Relaxed structures from a DFT study of Si substituting for Ru at the coincidence interface of RuAl(110) with N-terminated TiN(111)

They can include metastable forms and reference structures, such as a clean host or a free molecule. Learned potentials proposed many of the starting structures, and made any amorphous part.

A periodic cell (Al78N84Ru77SiTi63), relaxed in r2SCAN with the first 68 atoms held:
303
Lattice="-2.9827 8.4365 0 -17.8964 -4.2182 0 0.0428 -0.6317 20.9972" pbc="T T T"
Ti -6.276 -0.769 17.341
Ti -1.321 0.802 17.264
Ti -15.205 1.019 17.34
Ti -4.257 1.421 17.283
Ti -18.213 1.636 17.342
Ti -11.225 5.445 17.327
Ti -3.301 6.458 17.33
Ti -16.229 -4.036 17.393
Ti -11.24 -2.417 17.398
Ti -17.233 -1.185 17.447
Ti -9.238 -0.168 17.371
Ti -12.188 0.432 17.402
Ti -7.21 2.055 17.411
Ti -16.2 3.789 17.416
Ti -5.223 4.242 17.444
Ti -8.235 4.855 17.353
Ti -6.272 7.06 17.384
Ti -14.247 -1.791 17.511
Ti -10.185 2.658 17.452
Ti -13.209 3.204 17.458
Ti -2.273 3.633 17.485
N -17.883 -4.485 18.329
N -19.894 1.172 18.316
N -3.921 3.05 18.325
N -17.866 3.3 18.32
N -6.909 3.782 18.322
N -18.877 -1.853 18.401
N -2.942 0.342 18.428
N -14.887 2.618 18.404
N -9.933 4.431 18.433
N -4.916 5.973 18.383
N -15.898 -2.361 18.492
N -10.828 -0.698 18.526
N -16.986 0.495 18.493
N -5.899 0.877 18.505
N -8.864 1.602 18.53
N -11.845 2.06 18.506
N -12.892 4.904 18.521
N -12.853 -2.908 18.565
N -7.933 -1.406 18.616
N -13.88 -0.031 18.613
N -7.905 6.545 18.618
Ru -12.301 -0.96 19.931
Ru -15.267 -0.964 19.99
Ru -9.402 -0.799 20.03
Ru -6.415 -0.804 19.986
Al -1.974 1.276 20.005
Ru -18.279 -0.886 20.083
Ru -3.489 -0.833 20.1
Al -13.861 1.266 20.127
Ru -9.4 3.31 20.069
Ru -12.399 3.364 20.076
Al -10.833 5.459 20.068
Al -16.813 -3.007 20.161
Al -10.811 -3.02 20.215
Al -19.839 1.221 20.199
Al -16.813 1.253 20.227
Al -10.934 1.277 20.153
Al -7.927 1.266 20.227
Al -4.974 1.277 20.187
Ru -18.278 3.332 20.22
Ru -3.528 3.348 20.229
Ru -15.349 3.351 20.187
Ru -6.46 3.392 20.171
Al -7.901 5.463 20.235
Al -4.966 5.511 20.235
Ru -3.383 7.598 20.181
Al -13.825 -3.034 20.267
Ru -18.413 -2.359 1.161
Ru -15.41 -2.358 1.216
Ru -12.38 -2.334 1.228
Al -16.875 -0.255 1.242
Al -13.905 -0.258 1.244
Ru -15.367 1.834 1.175
Ru -12.409 1.836 1.159
Ru -9.446 1.833 1.207
Ru -18.371 1.864 1.204
Ru -6.461 1.861 1.221
Ru -3.458 1.893 1.178
Al -13.86 3.973 1.248
Al -10.916 3.966 1.214
Ru -12.383 6.112 1.187
Ru -9.461 6.096 1.158
Ru -6.482 6.092 1.249
Ru -3.481 6.08 1.209
Al -10.924 -0.244 1.271
Al -7.914 -0.24 1.287
Al -4.971 -0.232 1.279
Al -2.031 -0.241 1.258
Al -19.899 3.969 1.305
Al -16.864 3.973 1.316
Al -7.98 3.97 1.28
Al -4.994 3.984 1.349
Al -1.934 3.983 1.264
Al -16.921 -2.358 3.314
Al -13.894 -2.356 3.337
Al -10.89 -2.356 3.343
Ru -15.404 -0.251 3.333
Ru -18.378 -0.244 3.347
Ru -12.409 -0.246 3.347
Al -19.872 1.871 3.334
Al -16.879 1.867 3.325
Al -13.914 1.861 3.292
Al -10.918 1.86 3.33
Al -7.943 1.861 3.346
Al -4.944 1.868 3.33
Al -1.987 1.867 3.322
Ru -15.377 3.973 3.348
Ru -12.4 3.97 3.328
Ru -9.444 3.969 3.343
Al -10.916 6.08 3.342
Al -7.976 6.08 3.344
Al -4.964 6.078 3.343
Ru -9.42 -0.248 3.374
Ru -6.452 -0.247 3.371
Ru -3.478 -0.241 3.357
Ru -18.379 3.979 3.364
Ru -6.472 3.968 3.385
Ru -3.456 3.972 3.365
Ru -3.491 8.196 3.35
Ru -18.4 -2.35 5.441
Ru -15.41 -2.36 5.414
Ru -12.392 -2.355 5.439
Ru -18.378 1.87 5.449
Ru -15.394 1.867 5.448
Ru -12.465 1.864 5.382
Al -19.886 3.975 5.448
Ru -6.457 6.076 5.445
Ru -3.467 6.084 5.448
Ru -9.419 -2.342 5.474
Al -13.919 -0.26 5.452
Al -4.964 -0.256 5.479
Al -16.896 -0.242 5.468
Al -10.907 -0.24 5.472
Al -7.925 -0.246 5.52
Al -2 -0.246 5.46
Ru -9.405 1.864 5.465
Ru -6.421 1.862 5.453
Ru -3.472 1.869 5.467
Al -16.861 3.977 5.467
Al -13.896 3.986 5.473
Al -10.93 3.967 5.472
Al -7.955 3.971 5.491
Al -4.944 3.977 5.47
Al -1.978 3.979 5.472
Ru -9.444 6.066 5.482
Al -11.011 1.866 7.326
Al -13.909 -2.357 7.456
Al -16.913 -2.346 7.481
Al -10.87 -2.347 7.547
Al -19.872 1.879 7.544
Al -16.91 1.874 7.541
Al -7.823 1.869 7.509
Al -2.012 1.864 7.544
Al -7.971 6.05 7.532
Al -4.94 6.086 7.532
Ru -12.418 -0.255 7.57
Ru -3.489 -0.282 7.61
Ru -0.512 -0.26 7.562
Ru -18.412 -0.214 7.609
Ru -15.408 -0.236 7.593
Al -13.921 1.859 7.556
Al -4.941 1.869 7.573
Ru -18.378 3.977 7.563
Ru -15.369 3.966 7.629
Ru -12.421 3.961 7.617
Ru -6.417 3.999 7.598
Ru -3.46 4.004 7.629
Al -10.914 6.078 7.564
Ru -6.405 -0.265 7.661
Ru -9.424 3.876 7.717
Ru -9.416 -0.123 7.764
Si -9.634 1.732 9.511
Al -19.913 4.032 9.524
Ru -12.517 -2.459 9.574
Ru -18.393 -2.354 9.61
Ru -15.452 -2.348 9.58
Al -11.033 -0.466 9.612
Al -16.923 -0.269 9.572
Al -7.848 -0.282 9.617
Al -13.896 -0.232 9.601
Al -2.028 -0.192 9.576
Ru -12.167 1.844 9.575
Al -4.877 3.945 9.638
Al -16.961 3.951 9.616
Al -7.837 3.979 9.594
Ru -9.394 -2.39 9.709
Al -4.972 -0.26 9.732
Ru -3.436 1.844 9.703
Ru -15.475 1.868 9.708
Ru -6.38 1.899 9.72
Al -1.977 3.939 9.659
Al -10.937 4.01 9.672
Ru -18.49 1.945 9.784
Al -13.854 3.9 9.798
Ru -9.395 5.986 9.816
Ru -6.407 6.031 9.763
Ru -3.526 6.172 9.87
N -7.947 -1.333 11.207
N -0.009 -0.328 11.228
N -9.02 1.507 11.206
N -1.96 5.231 11.181
N -7.903 6.616 11.195
N -2.959 0.3 11.269
N -16.741 0.485 11.309
N -4.003 3.14 11.284
N -17.84 3.33 11.304
N -7.004 3.574 11.274
N -9.919 4.332 11.307
N -5.009 5.892 11.269
N -18.843 -1.636 11.4
N -5.924 0.773 11.357
N -14.833 2.816 11.392
N -12.879 4.849 11.371
N -12.852 -2.971 11.463
N -15.873 -2.319 11.472
N -10.902 -0.742 11.464
N -13.843 -0.177 11.483
N -11.905 2.133 11.51
Ti -2.634 2 12.328
Ti -16.492 2.168 12.35
Ti -19.49 2.776 12.288
Ti -14.522 -3.422 12.394
Ti -17.534 -2.807 12.387
Ti -9.572 -1.861 12.432
Ti -7.614 0.351 12.421
Ti -10.616 0.95 12.408
Ti -13.553 1.553 12.353
Ti -5.665 2.55 12.354
Ti -8.646 3.168 12.419
Ti -3.649 4.769 12.398
Ti -6.607 5.374 12.415
Ti -4.604 7.62 12.396
Ti -12.541 -1.27 12.458
Ti -15.522 -0.656 12.46
Ti -4.624 -0.235 12.471
Ti -18.527 -0.032 12.451
Ti -11.576 3.776 12.522
Ti -14.512 4.39 12.534
Ti -9.574 5.992 12.459
N -1.316 0.841 13.637
N -18.19 1.658 13.631
N -2.295 3.657 13.646
N -5.282 4.229 13.634
N -8.255 4.841 13.648
N -3.288 6.453 13.605
N -6.277 7.037 13.64
N -16.218 -4.019 13.666
N -14.205 -1.813 13.741
N -17.195 -1.18 13.692
N -6.291 -0.776 13.673
N -9.248 -0.166 13.69
N -12.228 0.426 13.746
N -15.199 1.042 13.702
N -4.287 1.445 13.654
N -7.28 2.021 13.66
N -10.225 2.624 13.717
N -16.198 3.833 13.73
N -11.226 5.466 13.699
N -11.217 -2.384 13.753
N -13.205 3.228 13.753
Ti -17.867 -4.549 14.816
Ti -2.968 0.267 14.84
Ti -15.879 -2.312 14.933
Ti -18.878 -1.712 14.866
Ti -7.913 -1.307 14.903
Ti -10.862 -0.719 14.931
Ti -13.864 -0.132 14.934
Ti -16.867 0.491 14.899
Ti -5.958 0.887 14.877
Ti -19.866 1.117 14.859
Ti -8.908 1.503 14.925
Ti -11.893 2.106 14.95
Ti -14.86 2.698 14.934
Ti -3.945 3.108 14.858
Ti -17.855 3.291 14.861
Ti -6.927 3.704 14.868
Ti -9.896 4.332 14.916
Ti -4.982 5.927 14.864
Ti -7.947 6.531 14.872
Ti -12.891 -2.907 14.975
Ti -12.877 4.945 14.959
N -1.644 -0.853 16.045
N -14.532 -3.436 16.127
N -17.535 -2.851 16.06
N -4.619 -0.257 16.098
N -18.538 -0.059 16.099
N -7.591 0.375 16.145
N -2.631 1.978 16.052
N -16.541 2.163 16.106
N -5.605 2.582 16.082
N -19.529 2.792 16.051
N -8.581 3.188 16.116
N -11.557 3.767 16.146
N -3.621 4.779 16.055
N -6.602 5.402 16.075
N -9.568 6.008 16.11
N -9.566 -1.828 16.157
N -12.552 -1.252 16.19
N -15.544 -0.678 16.166
N -10.561 0.977 16.161
N -13.547 1.545 16.151
N -14.528 4.361 16.158

A periodic cell (Al78N84Ru77SiTi63), relaxed in r2SCAN with the first 68 atoms held:
303
Lattice="-2.9827 8.4365 0 -17.8964 -4.2182 0 0.0428 -0.6317 20.9972" pbc="T T T"
Ti -6.276 -0.769 17.341
Ti -1.321 0.802 17.264
Ti -15.205 1.019 17.34
Ti -4.257 1.421 17.283
Ti -18.213 1.636 17.342
Ti -11.225 5.445 17.327
Ti -3.301 6.458 17.33
Ti -16.229 -4.036 17.393
Ti -11.24 -2.417 17.398
Ti -17.233 -1.185 17.447
Ti -9.238 -0.168 17.371
Ti -12.188 0.432 17.402
Ti -7.21 2.055 17.411
Ti -16.2 3.789 17.416
Ti -5.223 4.242 17.444
Ti -8.235 4.855 17.353
Ti -6.272 7.06 17.384
Ti -14.247 -1.791 17.511
Ti -10.185 2.658 17.452
Ti -13.209 3.204 17.458
Ti -2.273 3.633 17.485
N -17.883 -4.485 18.329
N -19.894 1.172 18.316
N -3.921 3.05 18.325
N -17.866 3.3 18.32
N -6.909 3.782 18.322
N -18.877 -1.853 18.401
N -2.942 0.342 18.428
N -14.887 2.618 18.404
N -9.933 4.431 18.433
N -4.916 5.973 18.383
N -15.898 -2.361 18.492
N -10.828 -0.698 18.526
N -16.986 0.495 18.493
N -5.899 0.877 18.505
N -8.864 1.602 18.53
N -11.845 2.06 18.506
N -12.892 4.904 18.521
N -12.853 -2.908 18.565
N -7.933 -1.406 18.616
N -13.88 -0.031 18.613
N -7.905 6.545 18.618
Ru -12.301 -0.96 19.931
Ru -15.267 -0.964 19.99
Ru -9.402 -0.799 20.03
Ru -6.415 -0.804 19.986
Al -1.974 1.276 20.005
Ru -18.279 -0.886 20.083
Ru -3.489 -0.833 20.1
Al -13.861 1.266 20.127
Ru -9.4 3.31 20.069
Ru -12.399 3.364 20.076
Al -10.833 5.459 20.068
Al -16.813 -3.007 20.161
Al -10.811 -3.02 20.215
Al -19.839 1.221 20.199
Al -16.813 1.253 20.227
Al -10.934 1.277 20.153
Al -7.927 1.266 20.227
Al -4.974 1.277 20.187
Ru -18.278 3.332 20.22
Ru -3.528 3.348 20.229
Ru -15.349 3.351 20.187
Ru -6.46 3.392 20.171
Al -7.901 5.463 20.235
Al -4.966 5.511 20.235
Ru -3.383 7.598 20.181
Al -13.825 -3.034 20.267
Ru -18.414 -2.34 1.166
Ru -15.416 -2.347 1.218
Ru -12.38 -2.321 1.221
Al -13.912 -0.246 1.243
Ru -15.367 1.848 1.18
Ru -12.414 1.848 1.155
Ru -9.446 1.849 1.204
Ru -18.376 1.882 1.206
Ru -6.457 1.881 1.218
Ru -3.455 1.912 1.183
Al -13.865 3.986 1.242
Al -10.918 3.981 1.202
Ru -12.384 6.127 1.182
Ru -9.459 6.112 1.153
Ru -3.479 6.095 1.215
Al -16.881 -0.239 1.253
Al -10.93 -0.23 1.258
Al -7.911 -0.225 1.273
Al -4.959 -0.214 1.275
Al -2.024 -0.224 1.264
Al -19.906 3.986 1.315
Al -16.869 3.987 1.32
Al -7.974 3.988 1.273
Al -1.936 4.002 1.278
Ru -6.475 6.11 1.25
Al -4.984 4.004 1.354
Al -16.932 -2.325 3.328
Al -13.884 -2.329 3.312
Al -10.903 -2.328 3.334
Ru -15.407 -0.218 3.34
Ru -12.41 -0.216 3.335
Ru -6.447 -0.212 3.347
Al -16.895 1.896 3.329
Al -13.904 1.888 3.314
Al -10.924 1.889 3.312
Al -7.937 1.892 3.337
Al -4.948 1.903 3.332
Al -1.987 1.903 3.332
Ru -15.377 4 3.346
Ru -12.404 3.997 3.311
Ru -9.443 4.001 3.325
Al -10.915 6.109 3.32
Al -7.965 6.113 3.331
Ru -18.387 -0.209 3.367
Ru -9.425 -0.221 3.35
Ru -3.47 -0.206 3.367
Ru -0.511 -0.204 3.371
Al -19.879 1.904 3.357
Ru -18.387 4.01 3.378
Ru -6.464 4.003 3.38
Ru -3.456 4.011 3.392
Al -4.953 6.114 3.36
Ru -15.363 -2.303 5.381
Ru -12.407 -2.313 5.446
Ru -9.425 -2.318 5.435
Al -13.898 -0.187 5.446
Al -10.917 -0.203 5.448
Ru -15.413 1.915 5.428
Ru -12.407 1.915 5.402
Ru -9.419 1.91 5.42
Al -10.928 4.015 5.444
Ru -9.439 6.125 5.44
Ru -6.457 6.136 5.447
Ru -18.424 -2.297 5.482
Al -16.913 -0.195 5.478
Al -7.921 -0.199 5.459
Al -4.975 -0.198 5.467
Al -1.992 -0.192 5.5
Ru -18.389 1.905 5.484
Ru -6.44 1.914 5.46
Ru -3.495 1.921 5.47
Al -19.889 4.031 5.477
Al -16.877 4.016 5.478
Al -13.901 4.016 5.457
Al -7.948 4.021 5.457
Al -4.949 4.038 5.49
Al -1.985 4.034 5.528
Ru -3.466 6.151 5.502
Al -16.814 -2.283 7.334
Al -13.912 -2.282 7.524
Al -10.88 -2.301 7.535
Al -13.899 1.928 7.456
Al -10.894 1.905 7.458
Al -7.911 1.92 7.521
Al -2.104 1.921 7.544
Al -10.92 6.124 7.521
Al -7.979 6.123 7.519
Ru -15.397 -0.15 7.57
Ru -12.402 -0.191 7.57
Ru -9.404 -0.205 7.551
Ru -6.439 -0.211 7.63
Ru -3.521 -0.223 7.614
Al -19.88 1.937 7.597
Al -16.928 1.943 7.55
Al -4.985 1.927 7.577
Ru -18.389 4.047 7.603
Ru -15.387 4.049 7.609
Ru -12.414 4.016 7.587
Ru -9.425 4.024 7.572
Ru -6.441 4.062 7.593
Al -4.941 6.162 7.555
Ru -0.511 -0.102 7.704
Ru -3.482 4.06 7.691
Ru -18.411 -0.264 7.801
Si -18.163 -2.1 9.496
Al -10.884 -0.224 9.548
Ru -12.456 -2.315 9.617
Ru -15.634 -2.221 9.572
Al -13.894 -0.168 9.583
Al -7.938 -0.191 9.572
Al -2.111 -0.2 9.577
Al -16.768 0.074 9.607
Ru -12.324 1.925 9.563
Ru -9.371 1.865 9.636
Ru -15.296 2.078 9.606
Al -10.872 3.975 9.588
Al -7.921 3.974 9.571
Al -19.879 4.071 9.624
Ru -9.353 -2.317 9.707
Al -5.053 -0.226 9.704
Ru -6.437 1.945 9.704
Ru -3.513 1.861 9.727
Al -4.941 3.995 9.678
Al -16.948 4.113 9.68
Al -13.806 4.082 9.729
Ru -18.461 2.024 9.803
Al -2.064 3.996 9.761
Ru -9.436 6.048 9.808
Ru -6.468 6.052 9.764
Ru -3.549 6.262 9.912
N -18.814 -1.712 11.157
N -7.933 -1.324 11.17
N -19.831 1.012 11.225
N -7.921 6.608 11.192
N -2.902 0.315 11.261
N -5.915 0.777 11.34
N -3.974 3.167 11.284
N -17.83 3.346 11.329
N -6.978 3.606 11.268
N -20.826 3.831 11.297
N -9.943 4.327 11.278
N -5.029 5.875 11.278
N -10.936 -0.781 11.382
N -16.814 0.381 11.449
N -14.872 2.788 11.418
N -12.907 4.865 11.357
N -12.884 -3.001 11.45
N -15.871 -2.383 11.515
N -13.867 -0.194 11.47
N -8.929 1.41 11.475
N -11.931 2.136 11.474
Ti -10.625 0.956 12.341
Ti -13.575 1.553 12.335
Ti -2.638 1.976 12.339
Ti -16.509 2.132 12.328
Ti -5.66 2.537 12.333
Ti -19.46 2.722 12.32
Ti -17.504 -2.868 12.436
Ti -9.575 -1.863 12.418
Ti -12.538 -1.273 12.447
Ti -15.509 -0.7 12.445
Ti -18.491 -0.092 12.447
Ti -8.634 3.145 12.379
Ti -3.647 4.763 12.411
Ti -6.602 5.371 12.43
Ti -4.578 7.602 12.376
Ti -14.503 -3.454 12.459
Ti -4.614 -0.24 12.454
Ti -7.61 0.341 12.457
Ti -11.59 3.775 12.495
Ti -14.528 4.381 12.538
Ti -9.562 5.973 12.456
N -1.316 0.823 13.63
N -4.281 1.439 13.637
N -18.188 1.616 13.641
N -2.284 3.63 13.635
N -5.28 4.22 13.639
N -3.287 6.434 13.62
N -6.273 7.031 13.638
N -16.218 -4.041 13.693
N -11.222 -2.385 13.739
N -17.206 -1.222 13.7
N -6.273 -0.8 13.679
N -9.251 -0.196 13.711
N -12.221 0.411 13.735
N -15.198 1.017 13.713
N -7.258 2.019 13.675
N -10.239 2.62 13.708
N -13.21 3.218 13.741
N -16.197 3.813 13.739
N -8.253 4.829 13.65
N -11.229 5.456 13.686
N -14.205 -1.822 13.755
Ti -17.873 -4.568 14.835
Ti -2.965 0.252 14.835
Ti -15.89 -2.321 14.944
Ti -18.888 -1.734 14.87
Ti -7.904 -1.33 14.908
Ti -10.858 -0.728 14.921
Ti -13.866 -0.148 14.94
Ti -16.869 0.467 14.89
Ti -5.933 0.876 14.875
Ti -19.863 1.079 14.867
Ti -8.914 1.49 14.925
Ti -11.898 2.09 14.934
Ti -14.868 2.694 14.931
Ti -3.935 3.097 14.85
Ti -17.86 3.269 14.871
Ti -6.927 3.701 14.868
Ti -9.9 4.324 14.903
Ti -12.876 4.932 14.948
Ti -4.986 5.916 14.876
Ti -7.948 6.525 14.889
Ti -12.886 -2.915 14.989
N -14.53 -3.449 16.131
N -17.537 -2.862 16.066
N -1.646 -0.861 16.052
N -4.617 -0.262 16.101
N -18.536 -0.076 16.101
N -7.587 0.368 16.141
N -13.546 1.539 16.147
N -2.633 1.969 16.052
N -16.538 2.149 16.106
N -5.609 2.574 16.08
N -19.528 2.776 16.055
N -8.584 3.181 16.113
N -11.558 3.759 16.138
N -3.623 4.769 16.06
N -6.597 5.391 16.08
N -9.567 5.996 16.11
N -9.566 -1.833 16.152
N -12.553 -1.254 16.191
N -15.54 -0.685 16.174
N -10.563 0.973 16.157
N -14.524 4.354 16.159

A periodic cell (Al78N84Ru77SiTi63), relaxed in r2SCAN with the first 68 atoms held:
303
Lattice="-2.9827 8.4365 0 -17.8964 -4.2182 0 0.0428 -0.6317 20.9972" pbc="T T T"
Ti -6.276 -0.769 17.341
Ti -1.321 0.802 17.264
Ti -15.205 1.019 17.34
Ti -4.257 1.421 17.283
Ti -18.213 1.636 17.342
Ti -11.225 5.445 17.327
Ti -3.301 6.458 17.33
Ti -16.229 -4.036 17.393
Ti -11.24 -2.417 17.398
Ti -17.233 -1.185 17.447
Ti -9.238 -0.168 17.371
Ti -12.188 0.432 17.402
Ti -7.21 2.055 17.411
Ti -16.2 3.789 17.416
Ti -5.223 4.242 17.444
Ti -8.235 4.855 17.353
Ti -6.272 7.06 17.384
Ti -14.247 -1.791 17.511
Ti -10.185 2.658 17.452
Ti -13.209 3.204 17.458
Ti -2.273 3.633 17.485
N -17.883 -4.485 18.329
N -19.894 1.172 18.316
N -3.921 3.05 18.325
N -17.866 3.3 18.32
N -6.909 3.782 18.322
N -18.877 -1.853 18.401
N -2.942 0.342 18.428
N -14.887 2.618 18.404
N -9.933 4.431 18.433
N -4.916 5.973 18.383
N -15.898 -2.361 18.492
N -10.828 -0.698 18.526
N -16.986 0.495 18.493
N -5.899 0.877 18.505
N -8.864 1.602 18.53
N -11.845 2.06 18.506
N -12.892 4.904 18.521
N -12.853 -2.908 18.565
N -7.933 -1.406 18.616
N -13.88 -0.031 18.613
N -7.905 6.545 18.618
Ru -12.301 -0.96 19.931
Ru -15.267 -0.964 19.99
Ru -9.402 -0.799 20.03
Ru -6.415 -0.804 19.986
Al -1.974 1.276 20.005
Ru -18.279 -0.886 20.083
Ru -3.489 -0.833 20.1
Al -13.861 1.266 20.127
Ru -9.4 3.31 20.069
Ru -12.399 3.364 20.076
Al -10.833 5.459 20.068
Al -16.813 -3.007 20.161
Al -10.811 -3.02 20.215
Al -19.839 1.221 20.199
Al -16.813 1.253 20.227
Al -10.934 1.277 20.153
Al -7.927 1.266 20.227
Al -4.974 1.277 20.187
Ru -18.278 3.332 20.22
Ru -3.528 3.348 20.229
Ru -15.349 3.351 20.187
Ru -6.46 3.392 20.171
Al -7.901 5.463 20.235
Al -4.966 5.511 20.235
Ru -3.383 7.598 20.181
Al -13.825 -3.034 20.267
Ru -18.416 -2.357 1.172
Ru -15.414 -2.358 1.218
Ru -12.38 -2.33 1.224
Al -16.879 -0.254 1.246
Al -13.908 -0.256 1.241
Ru -15.364 1.837 1.178
Ru -12.408 1.841 1.157
Ru -9.441 1.844 1.212
Ru -18.373 1.866 1.204
Ru -6.455 1.872 1.23
Ru -3.458 1.899 1.193
Al -13.86 3.978 1.24
Al -10.91 3.976 1.21
Ru -12.381 6.122 1.18
Ru -9.453 6.108 1.161
Ru -3.483 6.081 1.22
Al -10.924 -0.236 1.26
Al -7.903 -0.23 1.288
Al -4.958 -0.222 1.291
Al -2.032 -0.237 1.276
Al -19.908 3.971 1.312
Al -16.865 3.975 1.314
Al -7.969 3.98 1.29
Al -1.943 3.986 1.28
Ru -6.477 6.099 1.255
Al -4.99 3.99 1.367
Al -16.918 -2.353 3.332
Al -13.897 -2.35 3.332
Al -10.893 -2.344 3.326
Ru -15.403 -0.245 3.332
Ru -12.407 -0.236 3.334
Al -19.863 1.873 3.335
Al -16.883 1.87 3.322
Al -13.897 1.868 3.31
Al -10.923 1.875 3.328
Al -1.994 1.872 3.35
Ru -15.372 3.979 3.339
Ru -12.399 3.98 3.313
Ru -9.438 3.989 3.348
Al -10.919 6.099 3.316
Ru -18.382 -0.243 3.358
Ru -9.421 -0.229 3.358
Ru -6.437 -0.221 3.381
Ru -3.477 -0.224 3.392
Al -7.926 1.883 3.358
Al -4.947 1.885 3.372
Ru -18.38 3.982 3.365
Ru -6.461 3.985 3.412
Ru -3.461 3.977 3.405
Al -7.951 6.098 3.358
Al -4.975 6.091 3.375
Ru -3.493 8.2 3.376
Ru -15.387 -2.358 5.424
Ru -12.39 -2.345 5.429
Ru -9.431 -2.333 5.439
Al -13.902 -0.24 5.431
Al -10.916 -0.215 5.447
Ru -15.396 1.873 5.431
Ru -12.425 1.887 5.416
Ru -9.41 1.902 5.437
Ru -9.465 6.113 5.436
Ru -3.434 6.087 5.449
Ru -18.405 -2.351 5.464
Al -16.892 -0.249 5.467
Al -7.923 -0.201 5.481
Al -4.959 -0.223 5.542
Al -2.001 -0.241 5.517
Ru -18.368 1.867 5.466
Ru -6.433 1.914 5.523
Ru -3.482 1.869 5.539
Al -19.866 3.984 5.464
Al -16.851 3.982 5.456
Al -13.898 3.987 5.451
Al -10.943 3.991 5.459
Al -7.939 4.015 5.515
Al -1.979 3.972 5.514
Ru -6.457 6.104 5.514
Al -4.954 4.003 5.555
Al -16.872 -2.35 7.48
Al -13.865 -2.341 7.483
Al -10.887 -2.322 7.534
Al -16.878 1.861 7.547
Al -13.941 1.876 7.509
Al -10.916 1.886 7.454
Al -10.967 6.111 7.535
Al -8.131 6.119 7.514
Al -4.786 6.1 7.518
Ru -18.39 -0.235 7.623
Ru -15.378 -0.234 7.56
Ru -12.412 -0.222 7.555
Ru -9.419 -0.205 7.555
Ru -0.466 -0.248 7.592
Al -2.016 1.836 7.599
Al -19.824 1.865 7.583
Al -7.907 1.952 7.57
Ru -18.326 3.967 7.572
Ru -15.365 3.993 7.617
Ru -12.45 3.981 7.594
Ru -9.457 4.004 7.598
Ru -6.454 -0.195 7.681
Al -4.973 1.919 7.658
Ru -3.453 4.003 7.728
Ru -3.47 -0.442 7.875
Ru -6.458 4.241 7.868
Al -16.857 -0.287 9.528
Al -10.915 -0.241 9.53
Al -19.798 4.056 9.522
Ru -18.321 -2.359 9.622
Ru -12.456 -2.362 9.618
Ru -15.412 -2.331 9.591
Al -13.887 -0.216 9.583
Al -7.99 -0.189 9.59
Ru -12.345 1.878 9.569
Al -10.954 3.948 9.595
Al -16.893 4.011 9.647
Si -6.497 6.165 9.64
Ru -9.441 -2.33 9.75
Al -1.837 -0.163 9.686
Ru -9.422 1.849 9.655
Ru -15.397 1.9 9.694
Al -1.918 3.895 9.705
Al -8.086 3.981 9.686
Al -5.135 -0.206 9.774
Ru -3.428 1.816 9.764
Ru -6.455 2.001 9.768
Al -13.873 3.965 9.78
Al -4.843 4.063 9.804
Ru -9.634 6.034 9.805
Ru -18.31 1.861 9.9
Ru -3.209 6.208 9.893
N -5.163 5.801 10.868
N -7.782 6.56 10.94
N -7.945 -1.325 11.202
N -0.036 -0.31 11.177
N -16.806 0.556 11.23
N -19.804 1.001 11.218
N -2.919 0.277 11.279
N -3.967 3.143 11.313
N -17.855 3.373 11.323
N -7.005 3.614 11.276
N -9.955 4.325 11.255
N -18.847 -1.629 11.395
N -10.919 -0.808 11.361
N -5.918 0.748 11.357
N -14.874 2.846 11.406
N -12.906 4.856 11.373
N -12.879 -2.976 11.465
N -15.887 -2.308 11.482
N -13.854 -0.184 11.473
N -8.93 1.393 11.478
N -11.926 2.141 11.476
Ti -10.627 0.945 12.342
Ti -13.583 1.575 12.305
Ti -16.531 2.192 12.337
Ti -5.657 2.523 12.345
Ti -19.537 2.776 12.269
Ti -14.532 -3.398 12.409
Ti -17.536 -2.797 12.398
Ti -9.583 -1.864 12.445
Ti -15.535 -0.637 12.44
Ti -4.566 -0.244 12.446
Ti -2.621 1.992 12.35
Ti -8.644 3.126 12.404
Ti -3.612 4.741 12.437
Ti -6.611 5.345 12.39
Ti -4.622 7.621 12.413
Ti -12.55 -1.256 12.453
Ti -18.543 -0.042 12.491
Ti -7.61 0.333 12.465
Ti -11.599 3.766 12.516
Ti -14.529 4.398 12.544
Ti -9.613 5.963 12.458
N -1.315 0.817 13.633
N -4.287 1.425 13.638
N -18.192 1.67 13.637
N -2.307 3.655 13.646
N -5.276 4.23 13.603
N -8.251 4.83 13.626
N -3.287 6.452 13.588
N -6.277 7.016 13.607
N -16.228 -4.016 13.672
N -11.221 -2.378 13.749
N -14.218 -1.794 13.733
N -17.198 -1.173 13.687
N -6.264 -0.808 13.666
N -9.252 -0.196 13.72
N -12.222 0.419 13.733
N -15.211 1.05 13.689
N -7.259 2.02 13.675
N -10.242 2.618 13.709
N -13.215 3.222 13.743
N -16.208 3.842 13.738
N -11.218 5.454 13.689
Ti -17.861 -4.559 14.816
Ti -2.968 0.247 14.831
Ti -4.98 5.93 14.842
Ti -15.889 -2.295 14.932
Ti -18.884 -1.709 14.864
Ti -7.902 -1.328 14.912
Ti -10.863 -0.727 14.93
Ti -13.869 -0.133 14.93
Ti -16.857 0.488 14.903
Ti -5.949 0.862 14.883
Ti -19.868 1.123 14.861
Ti -8.912 1.489 14.933
Ti -11.897 2.091 14.932
Ti -14.862 2.696 14.928
Ti -3.948 3.103 14.856
Ti -17.856 3.297 14.869
Ti -6.922 3.716 14.855
Ti -9.885 4.327 14.894
Ti -7.92 6.525 14.857
Ti -12.888 -2.902 14.98
Ti -12.862 4.94 14.952
N -1.645 -0.856 16.042
N -14.534 -3.432 16.126
N -17.54 -2.85 16.058
N -4.616 -0.265 16.097
N -18.538 -0.064 16.099
N -7.59 0.368 16.148
N -13.547 1.545 16.147
N -2.636 1.972 16.052
N -16.542 2.165 16.104
N -5.605 2.574 16.078
N -19.531 2.795 16.056
N -8.58 3.182 16.113
N -11.554 3.761 16.138
N -3.625 4.773 16.052
N -6.591 5.394 16.07
N -9.557 5.999 16.103
N -9.566 -1.832 16.156
N -12.556 -1.247 16.189
N -15.546 -0.673 16.167
N -10.566 0.973 16.161
N -14.528 4.363 16.154
